Relaxed surfaces of CHf2In2 (R-3m)

Miller indices refer to the conventional cell with roughly a = 3.3 Å, c = 30.5 Å. A slab's termination, or an adsorbate's site, needn't be the most stable one. Unless it was free, the lattice is the bulk crystal's, which may come from another functional.

A (0001) slab (CHf2In2), relaxed in r2SCAN:
5
Lattice="3.3309 0 0 -1.6655 2.8846 0 0 0 22.3167" pbc="T T F"
In 0 0 7.463
Hf 0 1.923 9.934
C 1.665 0.962 11.158
Hf 0 0 12.383
In 0 1.923 14.854

A (0001) slab with H added as an adsorbate (C3HHf6In6), relaxed in r2SCAN with the first 9 atoms held:
16
Lattice="0 5.7693 0 -4.9964 2.8846 0 0 0 22.3167" pbc="T T F"
In 0 0 6.213
In -1.665 2.885 6.213
In -3.331 5.769 6.213
Hf -3.331 1.923 8.684
Hf 0 1.923 8.684
Hf -1.665 4.808 8.684
C -1.665 0.962 9.908
C -3.331 3.846 9.908
C 0 3.846 9.908
Hf 0 0 11.133
Hf -1.665 2.884 11.134
Hf -3.331 5.769 11.134
In -1.665 4.806 13.564
In -3.332 7.691 13.564
In 0 1.923 13.664
H 0 1.926 15.385

A (0001) slab with H added as an adsorbate (C3HHf6In6), relaxed in r2SCAN with the first 9 atoms held:
16
Lattice="0 5.7693 0 -4.9964 2.8846 0 0 0 22.3167" pbc="T T F"
In 0 0 6.213
In -1.665 2.885 6.213
In -3.331 5.769 6.213
Hf -3.331 1.923 8.684
Hf 0 1.923 8.684
Hf -1.665 4.808 8.684
C -1.665 0.962 9.908
C -3.331 3.846 9.908
C 0 3.846 9.908
Hf -0.005 0.003 11.11
Hf -1.662 2.879 11.13
Hf -3.325 5.769 11.13
In -3.356 1.937 13.546
In -0.049 1.981 13.654
In -1.74 4.822 13.654
H -0.988 0.57 14.751

A (0001) slab with H added as an adsorbate (C3HHf6In6), relaxed in r2SCAN with the first 9 atoms held:
16
Lattice="0 5.7693 0 -4.9964 2.8846 0 0 0 22.3167" pbc="T T F"
In 0 0 6.213
In -1.665 2.885 6.213
In -3.331 5.769 6.213
Hf -3.331 1.923 8.684
Hf 0 1.923 8.684
Hf -1.665 4.808 8.684
C -1.665 0.962 9.908
C -3.331 3.846 9.908
C 0 3.846 9.908
Hf -0.034 0.019 11.16
Hf -1.665 2.846 11.16
Hf -3.297 5.789 11.16
H -1.665 0.962 12.213
In -3.527 2.036 13.737
In -1.665 4.582 13.737
In -4.8 4.921 13.737
